Relaxed surfaces of ReRh2Pt (Pmma)

Miller indices refer to the conventional cell with roughly a = 4.4 Å, b = 2.7 Å, c = 9.5 Å. A slab's termination, or an adsorbate's site, needn't be the most stable one. Unless it was free, the lattice is the bulk crystal's, which may come from another functional.

A (001) slab (2 Pt, 2 Re and 4 Rh atoms), relaxed in RPBE:
8
Lattice="2.7582 0 0 0 4.4205 0 0 0 22.6129" pbc="T T F"
Pt 1.379 1.105 7.399
Rh 0 3.315 8.12
Rh 0 1.105 9.783
Re 1.379 3.315 10.531
Re 1.379 1.105 12.082
Rh 0 3.315 12.83
Rh 0 1.105 14.493
Pt 1.379 3.315 15.214

A (001) slab with N added as an adsorbate (1 N, 4 Pt, 4 Re and 8 Rh atoms), relaxed in RPBE with the first 8 atoms held:
17
Lattice="2.7582 4.4205 0 -2.7582 4.4205 0 0 0 22.6129" pbc="T T F"
Pt -1.379 5.526 6.149
Pt 1.379 5.526 6.149
Rh 0 3.315 6.87
Rh 0 7.736 6.87
Rh 0 1.105 8.533
Rh 0 5.526 8.533
Re -1.379 3.315 9.281
Re 1.379 3.315 9.281
Re -1.408 5.521 10.842
Re 1.408 5.521 10.842
Rh 0 3.347 11.579
Rh 0 7.711 11.568
Rh 0 5.525 13.139
Rh 0 1.12 13.354
Pt -1.327 3.29 14.073
Pt 1.327 3.29 14.074
N 0 8.764 14.873

A (001) slab with N added as an adsorbate (1 N, 4 Pt, 4 Re and 8 Rh atoms), relaxed in RPBE with the first 8 atoms held:
17
Lattice="2.7582 4.4205 0 -2.7582 4.4205 0 0 0 22.6129" pbc="T T F"
Pt -1.379 5.526 6.149
Pt 1.379 5.526 6.149
Rh 0 3.315 6.87
Rh 0 7.736 6.87
Rh 0 1.105 8.533
Rh 0 5.526 8.533
Re -1.379 3.315 9.281
Re 1.379 3.315 9.281
Re -1.379 5.528 10.826
Re 1.379 5.522 10.811
Rh 0.005 3.315 11.591
Rh -0.005 7.735 11.591
Rh 0.027 1.138 13.33
Rh -0.027 5.558 13.33
Pt -1.379 3.257 14.043
Pt 1.379 3.359 14.021
N -1.379 5.088 14.68

A (001) slab with O added as an adsorbate (1 O, 4 Pt, 4 Re and 8 Rh atoms), relaxed in RPBE with the first 8 atoms held:
17
Lattice="2.7582 4.4205 0 -2.7582 4.4205 0 0 0 22.6129" pbc="T T F"
Pt -1.379 5.526 6.149
Pt 1.379 5.526 6.149
Rh 0 3.315 6.87
Rh 0 7.736 6.87
Rh 0 1.105 8.533
Rh 0 5.526 8.533
Re -1.379 3.315 9.281
Re 1.379 3.315 9.281
Re -1.386 5.52 10.842
Re 1.386 5.52 10.842
Rh 0 3.315 11.586
Rh 0 7.72 11.575
Rh 0 1.179 13.24
Rh 0 5.516 13.162
Pt -1.345 3.295 14.065
Pt 1.345 3.295 14.065
O 0 0.015 14.977

A (001) slab with O added as an adsorbate (1 O, 4 Pt, 4 Re and 8 Rh atoms), relaxed in RPBE with the first 8 atoms held:
17
Lattice="2.7582 4.4205 0 -2.7582 4.4205 0 0 0 22.6129" pbc="T T F"
Pt -1.379 5.526 6.149
Pt 1.379 5.526 6.149
Rh 0 3.315 6.87
Rh 0 7.736 6.87
Rh 0 1.105 8.533
Rh 0 5.526 8.533
Re -1.379 3.315 9.281
Re 1.379 3.315 9.281
Re -1.379 5.526 10.839
Re 1.379 5.526 10.839
Rh 0 3.315 11.606
Rh 0 7.736 11.597
Rh 0 1.166 13.179
Rh 0 5.465 13.179
Pt -1.346 3.315 14.137
Pt 1.346 3.315 14.137
O 0 7.736 15.478

A (001) slab with O added as an adsorbate (1 O, 4 Pt, 4 Re and 8 Rh atoms), relaxed in RPBE with the first 8 atoms held:
17
Lattice="2.7582 4.4205 0 -2.7582 4.4205 0 0 0 22.6129" pbc="T T F"
Pt -1.379 5.526 6.149
Pt 1.379 5.526 6.149
Rh 0 3.315 6.87
Rh 0 7.736 6.87
Rh 0 1.105 8.533
Rh 0 5.526 8.533
Re -1.379 3.315 9.281
Re 1.379 3.315 9.281
Re -1.379 5.525 10.821
Re 1.379 5.524 10.829
Rh 0.001 3.319 11.581
Rh -0.001 7.739 11.581
Rh -0.028 1.087 13.288
Rh 0.028 5.507 13.288
Pt 1.379 3.25 13.97
Pt -1.379 3.432 14.054
O 1.379 5.993 14.785
